Relaxed point defects in Ag2CuPTe4 (I-4)

Each is one defect in a periodic cell, named by the atoms that it adds and removes. Nearby atoms may have rearranged, and its site needn't be the most stable one. Unless it was free, the lattice is the bulk crystal's, which may come from another functional.

Ni in place of one Cu atom (Ag12Cu5NiP6Te24, charge +1, atomic moments summing to 1.6 μB), loosely relaxed in r2SCAN+rVV10:
48
Lattice="-9.4095 3.1365 -5.7329 -3.1365 9.4095 5.7329 3.1365 9.4095 -5.7329" pbc="T T T"
Ag -6.328 9.376 -8.621
P -3.143 12.544 -8.581
Te -7.897 7.64 -7.109
Te -4.769 11.188 -7.116
Te -7.799 13.905 -7.089
Cu -6.303 6.276 -5.727
Ag -3.166 9.44 -5.746
Ni -6.294 12.535 -5.707
Ag -9.372 15.697 -5.725
Ag -3.139 15.668 -5.688
Te 1.371 7.884 -4.374
Te -7.648 10.952 -4.367
Te -4.94 14.124 -4.371
Te -7.628 4.659 -4.314
Te -4.926 7.883 -4.344
Te -1.341 10.923 -4.339
Te -7.615 17.232 -4.315
Ag -9.406 6.286 -2.866
Ag -3.141 6.28 -2.88
P -6.254 9.403 -2.861
P 0.017 9.375 -2.871
Ag -3.13 12.543 -2.892
Ag -9.427 12.555 -2.872
P -6.299 15.679 -2.851
Ag -3.139 18.812 -2.873
Te -1.534 1.768 -1.416
Te -4.735 4.524 -1.395
Te -7.798 8.045 -1.396
Te -1.538 8.04 -1.418
Te -11 10.774 -1.397
Te -4.73 10.793 -1.392
Te -7.831 14.312 -1.389
Te -1.539 14.311 -1.423
Te -4.747 17.062 -1.385
Cu -3.156 3.132 -0.029
Ag -0.026 6.27 0.034
Cu -9.402 9.413 -0.017
Cu -3.14 9.401 -0.02
Ag -12.518 12.566 -0.013
Ag -6.258 12.556 0.012
Cu -3.146 15.682 -0.019
Te -1.787 4.709 1.396
Te -4.485 7.796 1.399
Te -8.061 11.019 1.405
Te -1.776 11.017 1.367
Te -4.481 14.076 1.412
P -3.126 6.26 2.853
P -3.133 12.536 2.86

Ni in place of one Cu atom (Ag12Cu5NiP6Te24, charge +3, atomic moments summing to 1.6 μB), relaxed in r2SCAN+rVV10:
48
Lattice="-9.4095 3.1365 -5.7329 -3.1365 9.4095 5.7329 3.1365 9.4095 -5.7329" pbc="T T T"
Ag -6.34 9.356 -8.648
P -3.16 12.541 -8.568
Ag -6.299 15.678 -8.616
Te -7.882 7.657 -7.09
Te -4.776 11.138 -7.125
Te -7.796 13.908 -7.059
Ag -9.39 3.161 -5.74
Cu -6.286 6.279 -5.711
Ag -3.163 9.432 -5.719
Ag -9.416 9.453 -5.699
Ni -6.255 12.539 -5.739
Ag -9.384 15.707 -5.728
Ag -3.154 15.674 -5.698
Te 1.377 7.88 -4.382
Te -1.33 10.925 -4.351
Te -7.609 10.994 -4.366
Te -4.955 14.121 -4.372
Te -7.641 4.668 -4.317
Te -4.922 7.89 -4.328
Te -7.609 17.217 -4.327
Ag -3.161 6.253 -2.895
P 0.024 9.374 -2.865
Ag -3.144 12.537 -2.918
Ag -9.443 12.553 -2.892
P 0.011 15.67 -2.865
Ag -3.159 18.797 -2.9
P -6.255 9.419 -2.833
P -6.296 15.678 -2.816
Te -1.558 1.75 -1.433
Te -4.741 4.52 -1.383
Te -7.827 8.047 -1.418
Te -1.55 8.028 -1.448
Te -10.987 10.793 -1.395
Te -4.704 10.811 -1.381
Te -7.843 14.294 -1.394
Te -1.547 14.295 -1.441
Te -4.729 17.074 -1.367
Cu -3.137 3.137 -0.022
Cu -9.404 9.415 -0.002
Cu -3.123 9.396 -0.009
Ag -6.259 12.552 0.023
Cu -3.135 15.663 -0.011
Te -1.769 4.736 1.382
Te -4.483 7.791 1.39
Te -8.066 11.033 1.4
Te -1.773 11.035 1.36
Te -4.48 14.071 1.419
P -3.134 12.529 2.892

Ni in place of one Cu atom (Ag12Cu5NiP6Te24, atomic moments summing to 0.9 μB), relaxed in r2SCAN+rVV10:
48
Lattice="-9.4095 3.1365 -5.7329 -3.1365 9.4095 5.7329 3.1365 9.4095 -5.7329" pbc="T T T"
Ag -6.314 9.375 -8.605
P -3.14 12.525 -8.606
Ag -6.289 15.704 -8.59
Te -7.902 7.646 -7.105
Te -4.796 11.203 -7.132
Te -7.78 13.904 -7.079
Ag -3.196 9.453 -5.757
Ag -9.389 3.155 -5.736
Cu -6.302 6.28 -5.729
Ag -9.403 9.435 -5.689
Ni -6.287 12.537 -5.728
Ag -3.141 15.642 -5.676
Ag -9.364 15.684 -5.723
Te 1.361 7.879 -4.358
Te -1.355 10.925 -4.351
Te -7.614 10.973 -4.357
Te -4.967 14.113 -4.378
Te -7.629 4.666 -4.31
Te -4.939 7.888 -4.329
Te -7.609 17.217 -4.301
Ag -3.134 6.285 -2.874
P 0.022 9.399 -2.877
Ag -9.418 12.551 -2.877
Ag -3.136 12.557 -2.902
P 0.008 15.662 -2.866
P -6.284 9.402 -2.849
P -6.273 15.672 -2.845
Te -1.54 1.773 -1.41
Te -4.742 4.518 -1.42
Te -7.796 8.014 -1.375
Te -1.528 8.043 -1.422
Te -11.003 10.776 -1.39
Te -4.723 10.772 -1.405
Te -7.823 14.327 -1.39
Te -1.539 14.3 -1.401
Te -4.746 17.089 -1.371
Cu -3.163 3.143 -0.027
Cu -9.408 9.402 -0.016
Cu -3.142 9.389 -0.015
Ag -6.247 12.552 -0.019
Cu -3.153 15.688 -0.022
Te -1.786 4.733 1.381
Te -4.485 7.78 1.4
Te -8.042 11.013 1.376
Te -1.781 11.013 1.37
Te -4.484 14.068 1.405
Ag -6.266 9.404 2.855
P -3.133 12.531 2.859

Ni in place of one Cu atom (Ag12Cu5NiP6Te24, charge +2, atomic moments summing to 0.8 μB), loosely relaxed in r2SCAN+rVV10:
48
Lattice="-9.4095 3.1365 -5.7329 -3.1365 9.4095 5.7329 3.1365 9.4095 -5.7329" pbc="T T T"
Ag -6.34 9.362 -8.641
P -3.15 12.543 -8.563
Te -7.887 7.646 -7.105
Te -4.799 11.177 -7.123
Te -7.773 13.91 -7.073
Cu -6.3 6.276 -5.716
Ag -3.178 9.444 -5.748
Ni -6.283 12.537 -5.708
Cu -0.016 12.542 -5.747
Ag -9.365 15.696 -5.726
Ag -3.144 15.659 -5.691
Te 1.373 7.89 -4.381
Te -7.642 10.963 -4.384
Te -4.945 14.122 -4.37
Te -7.632 4.66 -4.316
Te -4.924 7.888 -4.342
Te -1.346 10.921 -4.346
Te -7.612 17.228 -4.317
Ag -9.414 6.285 -2.875
Ag -3.143 6.273 -2.896
P 0.023 9.375 -2.86
Ag -9.427 12.55 -2.891
Ag -3.134 12.544 -2.901
P 0.009 15.673 -2.859
P -6.253 9.406 -2.845
P -6.297 15.681 -2.833
Te -1.549 1.764 -1.425
Te -4.722 4.53 -1.393
Te -7.807 8.042 -1.396
Te -1.546 8.032 -1.428
Te -10.984 10.786 -1.393
Te -4.713 10.801 -1.384
Te -7.843 14.305 -1.398
Te -1.546 14.303 -1.424
Te -4.74 17.075 -1.377
Ag -0.026 6.272 0.036
Cu -9.399 9.415 -0.004
Cu -3.131 9.395 -0.01
Ag -12.521 12.57 -0.02
Ag -6.26 12.554 0.005
Cu -3.146 15.681 -0.012
Te -1.786 4.72 1.397
Te -4.483 7.787 1.391
Te -8.059 11.028 1.408
Te -1.771 11.024 1.361
Te -4.481 14.069 1.405
Ag -6.277 9.391 2.842
P -3.133 12.536 2.872

Ni in place of one Cu atom (Ag24Cu11NiP12Te48, charge -1), relaxed in r2SCAN+rVV10:
96
Lattice="-9.4095 -9.4095 -5.7329 -9.4095 9.4095 5.7329 -6.273 6.273 -11.4659" pbc="T T T"
Ag -15.676 -3.135 -17.173
Te -13.919 -1.603 -15.755
Ag -15.713 0.028 -14.286
Te -20.337 1.761 -12.853
Te -14.156 -4.467 -12.807
Te -14.056 1.763 -12.833
Ag -18.771 -0.023 -11.493
Cu -15.68 3.124 -11.46
Cu -9.402 3.134 -11.45
Ag -12.547 6.268 -11.465
Ag -12.571 -0.042 -11.399
Te -10.781 -4.755 -10.086
Te -14.362 -1.624 -10.112
Te -10.779 1.526 -10.06
Te -20.587 4.741 -10.07
Te -14.331 4.748 -10.062
Te -17.051 7.811 -10.063
Te -10.792 7.819 -10.073
Te -17.045 1.53 -10.042
Te -8.064 4.76 -10.044
Ag -12.542 -3.137 -8.616
P -15.66 -0.007 -8.603
P -9.411 0.003 -8.585
Ag -18.823 3.144 -8.595
Ag -12.55 3.143 -8.581
Ag -6.299 3.149 -8.558
P -21.961 6.256 -8.579
P -15.686 6.281 -8.592
P -9.41 6.308 -8.578
Ag -18.829 9.408 -8.583
Ag -12.555 9.422 -8.591
Te -10.932 -7.638 -7.124
Te -17.207 -1.359 -7.145
Te -10.947 -1.366 -7.135
Te -14.151 1.37 -7.12
Te -7.892 1.358 -7.1
Te -17.212 4.915 -7.123
Te -10.931 4.907 -7.135
Te -20.43 7.634 -7.131
Te -14.15 7.632 -7.128
Te -7.789 7.591 -7.074
Te -17.21 11.182 -7.128
Ag -15.677 -3.136 -5.745
Ag -9.417 -3.137 -5.722
Cu -12.542 0.005 -5.729
Cu -6.267 -0.004 -5.724
Ag -15.679 3.144 -5.714
Ag -9.371 3.172 -5.68
Cu -18.823 6.275 -5.731
Cu -12.535 6.27 -5.741
Ni -6.272 6.257 -5.726
Ag -15.672 9.414 -5.718
Cu -12.542 12.536 -5.734
Te -7.61 4.762 -4.365
Te -11.181 7.9 -4.359
Te -11.198 -4.667 -4.322
Te -13.914 -1.599 -4.335
Te -7.64 -1.605 -4.324
Te -17.46 1.601 -4.336
Te -11.183 1.621 -4.332
Te -4.913 1.614 -4.325
Te -13.908 4.682 -4.323
Te -17.459 7.884 -4.326
Te -13.922 10.963 -4.307
P -12.556 -3.132 -2.86
P -6.275 -3.137 -2.851
Ag -15.689 -0.001 -2.856
Ag -9.421 0.004 -2.856
Ag -3.152 0.007 -2.855
P -18.82 3.138 -2.865
P -12.554 3.136 -2.859
P -6.294 3.148 -2.871
Ag -15.692 6.273 -2.853
Ag -9.436 6.285 -2.875
P -12.548 9.414 -2.868
Te -11.011 -1.79 -1.401
Te -4.738 -1.786 -1.388
Te -14.084 1.77 -1.382
Te -7.809 1.769 -1.394
Te -17.292 4.492 -1.392
Te -11.012 4.49 -1.406
Te -4.747 4.491 -1.416
Te -14.071 8.046 -1.395
Te -11.019 10.765 -1.4
Ag -12.533 -0.004 -0.002
Cu -15.699 3.121 0.021
Cu -9.408 3.139 0.004
Cu -3.141 3.14 -0.009
Ag -12.543 6.264 0.004
Cu -9.406 9.399 -0.005
Ag -12.568 12.563 -0.044
Te -14.328 4.744 1.404
Te -8.048 4.754 1.398
Te -10.784 7.81 1.407
P -9.411 6.278 2.872
Te -7.881 7.628 4.343

One P vacancy (Ag12Cu6P5Te24, charge +1), relaxed in r2SCAN+rVV10:
47
Lattice="-9.4095 3.1365 -5.7329 -3.1365 9.4095 5.7329 3.1365 9.4095 -5.7329" pbc="T T T"
Ag -6.275 12.563 -11.375
Ag -6.232 9.343 -8.683
Ag -6.287 15.638 -8.475
Te -7.81 7.583 -7.138
Te -4.622 11.123 -7.136
Te -7.884 13.891 -6.93
Cu -6.128 6.097 -5.894
Ag -2.902 9.372 -5.759
Ag -9.33 9.402 -5.707
Cu -6.152 12.512 -5.663
Ag -9.416 15.9 -5.664
Cu -6.433 18.789 -5.67
Ag -3.213 15.548 -5.606
Te -4.882 7.89 -4.531
Te -7.596 4.717 -4.312
Te 1.334 7.885 -4.3
Te -7.586 10.911 -4.26
Te -1.331 11 -4.262
Te -5.126 14.234 -4.19
Te -7.48 17.097 -4.171
Ag -3.154 6.259 -3.01
Ag -3.257 12.606 -2.98
P -6.263 3.168 -2.829
P -6.253 9.321 -2.839
P -0.01 9.417 -2.773
Ag -9.352 12.609 -2.772
Ag -3.306 18.8 -2.792
Te -7.572 14.442 -1.742
Te -4.919 16.932 -1.607
Te -1.542 1.707 -1.444
Te -4.686 4.554 -1.362
Te -1.567 7.983 -1.409
Te -11.016 10.83 -1.394
Te -4.752 10.798 -1.403
Te -1.63 14.393 -1.446
Te -7.839 8.033 -1.266
Ag -6.448 12.58 -0.116
Cu -3.244 15.844 -0.059
Cu -3.081 3.125 -0.027
Cu -3.156 9.401 0.014
Te -4.508 14.049 1.226
Te -1.708 4.709 1.417
Te -4.554 7.801 1.44
Te -8.102 11.026 1.382
Te -1.731 11.034 1.403
P -3.152 12.537 2.83
P -3.127 6.263 2.855

One P vacancy (Ag12Cu6P5Te24, charge +3, atomic moments summing to 1.4 μB), relaxed in r2SCAN+rVV10:
47
Lattice="-9.4095 3.1365 -5.7329 -3.1365 9.4095 5.7329 3.1365 9.4095 -5.7329" pbc="T T T"
Ag -6.298 12.568 -11.386
Ag -6.23 9.322 -8.664
P -3.128 12.554 -8.562
Ag -6.322 15.645 -8.505
Te -7.784 7.562 -7.102
Te -4.59 11.073 -7.128
Te -7.881 13.9 -6.935
Cu -6.094 6.052 -5.864
Ag -2.816 9.31 -5.748
Ag -9.313 9.436 -5.713
Cu -6.134 12.481 -5.671
Cu -6.409 18.798 -5.701
Ag -3.199 15.528 -5.641
Te -4.881 7.908 -4.524
Te -7.598 4.701 -4.31
Te 1.345 7.88 -4.278
Te -7.588 10.947 -4.229
Te -1.324 10.998 -4.238
Te -5.133 14.247 -4.189
Te -7.499 17.109 -4.228
Ag -3.141 6.28 -3.006
Ag -3.258 12.621 -2.967
P -6.237 9.338 -2.824
P -0.005 9.412 -2.756
Ag -9.33 12.642 -2.753
Ag -3.289 18.722 -2.786
Te -7.498 14.534 -1.798
Te -5.019 16.808 -1.668
Te -1.55 1.727 -1.45
Te -1.651 14.422 -1.454
Te -4.679 4.537 -1.381
Te -1.58 8.011 -1.389
Te -11.023 10.84 -1.393
Te -4.772 10.848 -1.376
Te -7.831 8.015 -1.3
Ag -6.515 12.643 -0.098
Cu -3.274 15.897 -0.064
Cu -3.088 3.125 -0.008
Cu -3.164 9.453 0.043
Ag -0.04 12.773 0.032
Te -4.507 14.054 1.228
Te -1.721 4.743 1.398
Te -4.561 7.798 1.423
Te -8.078 10.995 1.406
Te -1.711 11.049 1.434
P -3.145 12.55 2.848
P -3.127 6.276 2.85

One P vacancy (Ag12Cu6P5Te24, charge -1), relaxed in r2SCAN+rVV10:
47
Lattice="-9.4095 3.1365 -5.7329 -3.1365 9.4095 5.7329 3.1365 9.4095 -5.7329" pbc="T T T"
Ag -6.211 9.431 -8.651
P -3.136 12.592 -8.555
Ag -6.277 15.64 -8.468
Te -7.815 7.614 -7.151
Te -4.597 11.158 -7.076
Te -7.89 13.887 -6.956
Cu -6.186 6.104 -5.925
Ag -2.931 9.309 -5.812
Ag -9.41 3.193 -5.69
Ag -9.338 9.407 -5.704
Cu -0.007 12.526 -5.733
Cu -6.186 12.538 -5.643
Ag -3.224 15.575 -5.627
Ag -9.416 15.809 -5.647
Cu -6.422 18.823 -5.632
Te -4.888 7.838 -4.538
Te -7.607 4.726 -4.306
Te 1.35 7.89 -4.327
Te -1.356 10.922 -4.277
Te -7.594 10.907 -4.247
Te -7.579 17.139 -4.197
Te -5.03 14.172 -4.149
Ag -3.131 6.268 -3.013
P -6.274 9.299 -2.857
Ag -3.194 12.552 -2.933
P 0.032 15.649 -2.858
P 0.015 9.396 -2.789
Ag -3.223 18.818 -2.775
Ag -9.358 12.624 -2.714
Te -7.614 14.455 -1.752
Te -4.823 16.953 -1.684
Te -1.561 1.76 -1.452
Te -4.698 4.568 -1.373
Te -1.57 7.994 -1.399
Te -10.999 10.835 -1.387
Te -4.787 10.763 -1.388
Te -1.579 14.36 -1.409
Te -7.864 8.045 -1.257
Ag -6.457 12.595 -0.147
Cu -3.213 15.83 -0.112
Cu -3.185 9.403 0.017
Te -4.518 14.078 1.19
Te -1.721 4.688 1.408
Te -4.523 7.774 1.447
Te -8.085 11.048 1.409
Te -1.774 11.009 1.421
P -3.147 12.572 2.817

One P vacancy (Ag12Cu6P5Te24, charge -3), relaxed in r2SCAN+rVV10:
47
Lattice="-9.4095 3.1365 -5.7329 -3.1365 9.4095 5.7329 3.1365 9.4095 -5.7329" pbc="T T T"
Ag -6.267 12.531 -11.363
Ag -6.128 9.34 -8.727
P -3.129 12.556 -8.549
Ag -6.314 15.694 -8.399
Te -7.78 7.604 -7.167
Te -4.606 11.107 -7.104
Te -7.874 13.87 -6.921
Ag -2.929 9.253 -5.865
Cu -6.256 6.059 -5.806
Ag -9.345 9.366 -5.746
Cu -6.162 12.496 -5.674
Cu -0.039 12.512 -5.714
Ag -9.378 15.841 -5.67
Cu -6.466 18.921 -5.723
Ag -3.262 15.58 -5.643
Te -4.914 7.835 -4.506
Te 1.349 7.829 -4.279
Te -7.586 10.882 -4.284
Te -1.383 10.88 -4.289
Te -7.461 17.136 -4.314
Te -7.671 4.704 -4.206
Te -5.024 14.147 -4.191
Ag -3.143 6.28 -2.979
P -6.234 9.322 -2.864
Ag -3.204 12.517 -2.934
P 0.011 15.676 -2.861
P 0.025 9.385 -2.799
Ag -9.278 12.671 -2.798
Ag -3.176 18.855 -2.743
Te -7.692 14.524 -1.669
Te -4.737 16.925 -1.68
Te -11.004 10.922 -1.511
Te -1.525 1.754 -1.374
Te -4.707 4.568 -1.369
Te -1.581 8.015 -1.382
Te -1.605 14.318 -1.435
Te -7.856 8.115 -1.253
Te -4.8 10.815 -1.341
Ag -6.524 12.671 -0.123
Cu -3.194 15.791 -0.088
Cu -3.187 9.444 0.021
Te -4.545 14.085 1.23
Te -1.737 4.685 1.418
Te -4.516 7.774 1.4
Te -8.087 11.039 1.423
Te -1.781 11.068 1.388
P -3.168 12.584 2.83

One P vacancy (Ag12Cu6P5Te24, charge -2, atomic moments summing to 0.7 μB), relaxed in r2SCAN+rVV10:
47
Lattice="-9.4095 3.1365 -5.7329 -3.1365 9.4095 5.7329 3.1365 9.4095 -5.7329" pbc="T T T"
Ag -6.269 12.59 -11.407
Ag -6.186 9.414 -8.682
P -3.133 12.574 -8.558
Ag -6.284 15.648 -8.448
Te -7.796 7.613 -7.159
Te -4.599 11.139 -7.088
Te -7.885 13.885 -6.939
Cu -6.194 6.098 -5.881
Ag -2.924 9.295 -5.828
Ag -9.337 9.392 -5.719
Cu -6.178 12.52 -5.66
Cu -0.018 12.527 -5.736
Cu -6.443 18.847 -5.674
Ag -3.234 15.576 -5.623
Ag -9.404 15.818 -5.649
Te -4.896 7.847 -4.515
Te -7.619 4.721 -4.276
Te 1.35 7.878 -4.315
Te -7.592 10.903 -4.255
Te -1.361 10.914 -4.28
Te -5.027 14.155 -4.166
Te -7.545 17.144 -4.234
Ag -3.133 6.269 -3.001
P -6.266 9.307 -2.854
Ag -3.192 12.545 -2.928
P 0.019 15.654 -2.86
P 0.023 9.397 -2.797
Ag -3.206 18.829 -2.764
Ag -9.346 12.632 -2.729
Te -7.645 14.467 -1.72
Te -4.791 16.944 -1.674
Te -1.547 1.764 -1.431
Te -4.705 4.571 -1.376
Te -1.568 8.001 -1.398
Te -4.792 10.779 -1.373
Te -11.014 10.855 -1.429
Te -1.589 14.351 -1.409
Te -7.865 8.062 -1.252
Ag -6.481 12.618 -0.138
Cu -3.211 15.82 -0.093
Cu -3.184 9.408 0.007
Te -4.529 14.077 1.207
Te -1.726 4.684 1.412
Te -4.517 7.775 1.43
Te -8.093 11.038 1.407
Te -1.783 11.023 1.405
P -3.152 12.578 2.819

One P vacancy (Ag12Cu6P5Te24, atomic moments summing to 0.7 μB), relaxed in r2SCAN+rVV10:
47
Lattice="-9.4095 3.1365 -5.7329 -3.1365 9.4095 5.7329 3.1365 9.4095 -5.7329" pbc="T T T"
Ag -6.274 12.585 -11.392
Ag -6.23 9.371 -8.666
P -3.135 12.583 -8.559
Ag -6.291 15.635 -8.472
Te -7.807 7.583 -7.135
Te -4.61 11.133 -7.114
Te -7.891 13.883 -6.94
Cu -6.133 6.099 -5.896
Ag -2.906 9.352 -5.778
Ag -9.33 9.4 -5.711
Cu -6.162 12.515 -5.661
Ag -9.423 15.86 -5.666
Cu -6.423 18.81 -5.669
Ag -3.206 15.572 -5.625
Te -4.877 7.875 -4.532
Te -7.596 4.725 -4.307
Te 1.344 7.886 -4.309
Te -7.585 10.908 -4.259
Te -1.344 10.968 -4.259
Te -5.073 14.204 -4.187
Te -7.533 17.128 -4.202
Ag -3.146 6.261 -3.007
Ag -3.232 12.587 -2.959
P 0.012 15.664 -2.869
P -6.257 9.315 -2.848
P 0.002 9.408 -2.78
Ag -9.361 12.608 -2.756
Ag -3.282 18.813 -2.778
Te -7.591 14.433 -1.744
Te -4.882 16.935 -1.628
Te -1.552 1.733 -1.444
Te -4.69 4.553 -1.365
Te -1.567 7.988 -1.405
Te -11.015 10.834 -1.392
Te -4.763 10.784 -1.397
Te -1.613 14.385 -1.425
Te -7.85 8.042 -1.275
Ag -6.446 12.582 -0.126
Cu -3.235 15.838 -0.067
Cu -3.109 3.119 -0.006
Cu -3.168 9.401 0.011
Te -4.514 14.058 1.217
Te -1.717 4.705 1.413
Te -4.543 7.799 1.449
Te -8.099 11.039 1.39
Te -1.754 11.024 1.405
P -3.15 12.55 2.827

One P vacancy (Ag12Cu6P5Te24, charge +2, atomic moments summing to 0.7 μB), relaxed in r2SCAN+rVV10:
47
Lattice="-9.4095 3.1365 -5.7329 -3.1365 9.4095 5.7329 3.1365 9.4095 -5.7329" pbc="T T T"
Ag -6.276 12.567 -11.388
Ag -6.217 9.336 -8.694
Ag -6.296 15.637 -8.481
Te -7.803 7.599 -7.134
Te -4.604 11.094 -7.133
Te -7.869 13.896 -6.921
Cu -6.13 6.102 -5.889
Ag -2.872 9.339 -5.747
Ag -9.343 9.424 -5.709
Cu -6.132 12.489 -5.656
Ag -9.428 15.91 -5.689
Cu -6.428 18.782 -5.68
Ag -3.216 15.529 -5.616
Te -4.888 7.9 -4.521
Te -7.595 4.715 -4.32
Te 1.339 7.891 -4.297
Te -1.319 10.998 -4.263
Te -7.587 10.926 -4.24
Te -5.15 14.251 -4.169
Te -7.468 17.083 -4.194
Ag -3.149 6.263 -3.008
Ag -3.26 12.605 -2.987
P -6.265 3.161 -2.837
P -6.246 9.329 -2.827
P -0.002 9.42 -2.764
Ag -9.342 12.611 -2.768
Ag -3.306 18.754 -2.785
Te -7.551 14.473 -1.741
Te -4.983 16.861 -1.635
Te -1.538 1.717 -1.456
Te -1.644 14.406 -1.452
Te -4.692 4.542 -1.373
Te -1.574 8.002 -1.406
Te -11.017 10.825 -1.393
Te -4.755 10.817 -1.393
Te -7.834 8.028 -1.276
Ag -6.477 12.587 -0.11
Cu -3.259 15.87 -0.057
Cu -3.079 3.128 -0.033
Cu -3.149 9.425 0.038
Te -4.515 14.048 1.224
Te -1.713 4.716 1.41
Te -4.558 7.796 1.434
Te -8.097 11.001 1.394
Te -1.716 11.047 1.42
P -3.128 6.264 2.849
P -3.146 12.55 2.839

One P vacancy (Ag12Cu6P5Te24, charge +1, atomic moments summing to 1.4 μB), loosely relaxed in HSE06:
47
Lattice="-9.4095 3.1365 -5.7329 -3.1365 9.4095 5.7329 3.1365 9.4095 -5.7329" pbc="T T T"
Ag -6.309 15.612 -8.569
P -3.154 12.566 -8.545
Ag -6.483 9.774 -8.387
Te -7.734 7.583 -7.263
Te -8.004 13.892 -7.082
Te -4.647 11.269 -7.022
Ag -2.981 9.422 -5.88
Ag -9.273 9.366 -5.844
Ag -9.416 15.913 -5.713
Cu -6.298 18.804 -5.734
Cu -6.341 12.601 -5.64
Cu -6.423 6.378 -5.479
Te -4.763 7.918 -4.395
Te 1.233 7.925 -4.385
Te -1.266 10.903 -4.377
Te -7.189 16.857 -4.39
Te -7.658 4.555 -4.327
Te -7.562 10.824 -4.258
Te -5.72 14.508 -4.086
Ag -3.051 6.142 -2.961
P -6.178 9.292 -2.874
P -0.034 9.398 -2.864
Ag -9.329 12.514 -2.777
Ag -3.233 18.808 -2.678
Ag -2.796 12.22 -2.539
Te -7.426 14.373 -1.856
Te -5.011 16.934 -1.638
Te -1.435 1.835 -1.467
Te -4.764 4.509 -1.377
Te -7.805 8.037 -1.4
Te -1.512 7.986 -1.439
Te -11.043 10.738 -1.405
Te -4.795 10.739 -1.351
Te -1.614 14.45 -1.423
Ag -6.546 12.508 -0.132
Cu -3.372 15.812 -0.06
Cu -3.065 3.181 -0.044
Ag -6.19 6.352 0.003
Cu -3.103 9.393 0.017
Ag -0.055 18.773 -0.035
Te -4.483 13.903 1.232
Te -1.733 4.791 1.388
Te -1.667 11.026 1.401
Te -4.488 7.822 1.538
Te -8.109 11.004 1.512
P -3.058 12.531 2.78
P -3.114 6.241 2.851

One P vacancy (Ag12Cu6P5Te24, atomic moments summing to 0.7 μB), relaxed in HSE06:
47
Lattice="-9.4095 3.1365 -5.7329 -3.1365 9.4095 5.7329 3.1365 9.4095 -5.7329" pbc="T T T"
Ag -6 9.181 -8.743
P -3.147 12.577 -8.542
Ag -6.375 15.566 -8.421
Te -7.833 7.628 -7.194
Te -4.597 11.1 -7.183
Te -8.083 13.837 -6.947
Cu -6.217 12.531 -5.83
Ag -9.344 9.421 -5.702
Ag 2.847 9.439 -5.727
Ag -3.185 9.364 -5.579
Ag -3.315 15.872 -5.501
Cu -6.761 6.492 -5.269
Te -7.416 17.175 -4.565
Te -1.198 10.786 -4.346
Te -7.515 10.897 -4.257
Te -4.77 13.904 -4.276
Te -7.803 4.521 -4.223
Te -4.934 7.823 -4.16
Te 1.436 7.757 -4.145
Ag -9.673 12.117 -3.136
Ag -3.254 18.747 -2.972
Ag -3.157 12.09 -2.905
P -0.061 15.619 -2.86
Ag -3.019 5.979 -2.818
P 0.03 9.268 -2.806
P -6.311 9.319 -2.748
Te -6.428 14.983 -2.356
Te -1.733 14.326 -1.601
Te -1.624 1.83 -1.469
Te -1.576 7.969 -1.434
Te -4.915 4.596 -1.276
Te -7.969 8.122 -1.321
Te -11.251 10.787 -1.342
Te -4.822 16.993 -1.313
Te -4.93 10.745 -1.211
Ag -6.492 12.962 -0.424
Ag -0.069 12.886 -0.068
Cu -3.173 3.271 0.013
Cu -3.012 9.526 0
Cu -9.41 9.746 0.035
Cu -3.116 15.756 0.061
Te -7.947 11.328 1.344
Te -4.382 13.896 1.316
Te -4.391 7.814 1.399
Te -1.587 11.084 1.429
Te -1.747 4.754 1.488
P -3.086 12.464 2.879

One P vacancy (Ag12Cu6P5Te24, charge -1), loosely relaxed in HSE06:
47
Lattice="-9.4095 3.1365 -5.7329 -3.1365 9.4095 5.7329 3.1365 9.4095 -5.7329" pbc="T T T"
Ag -6.117 9.509 -8.9
Ag -6.245 15.588 -8.42
Te -7.739 7.608 -7.394
Te -4.665 11.248 -7.224
Te -7.937 13.84 -6.986
Cu -6.135 6.294 -5.895
Ag -2.932 9.558 -5.879
Cu -6.277 12.411 -5.653
Ag 3.083 9.543 -5.642
Ag -9.208 15.867 -5.387
Ag -3.57 15.649 -5.316
Te -4.69 7.858 -4.455
Te -7.567 4.773 -4.359
Te 1.225 7.946 -4.421
Te -7.529 10.566 -4.372
Te -1.345 10.995 -4.199
Te -7.086 17.33 -4.098
Te -5.256 13.901 -3.914
P -6.234 9.107 -2.861
Ag -9.202 12.296 -2.913
P -6.297 3.274 -2.832
Ag -3.21 6.148 -2.825
P -0.017 9.414 -2.801
P 0.025 15.663 -2.799
Ag -3.241 18.929 -2.797
Ag -3.261 12.385 -2.719
Te -7.45 14.24 -2.116
Te -5.154 17.142 -1.929
Te -1.526 1.888 -1.452
Te -1.462 7.948 -1.393
Te -11.085 10.933 -1.442
Te -4.841 10.511 -1.301
Te -1.463 14.341 -1.293
Te -4.973 4.647 -1.198
Te -7.946 8.098 -1.245
Ag -6.328 12.621 -0.311
Cu -3.282 15.746 -0.168
Ag 0.025 6.006 -0.079
Cu -3.198 3.237 -0.034
Cu -3.086 9.263 0.067
Cu -9.477 9.755 0.083
Te -4.575 14.058 1.314
Te -1.774 11.036 1.383
Te -7.999 11.32 1.435
Te -1.775 4.697 1.523
Te -4.521 7.682 1.502
P -3.139 12.568 2.743
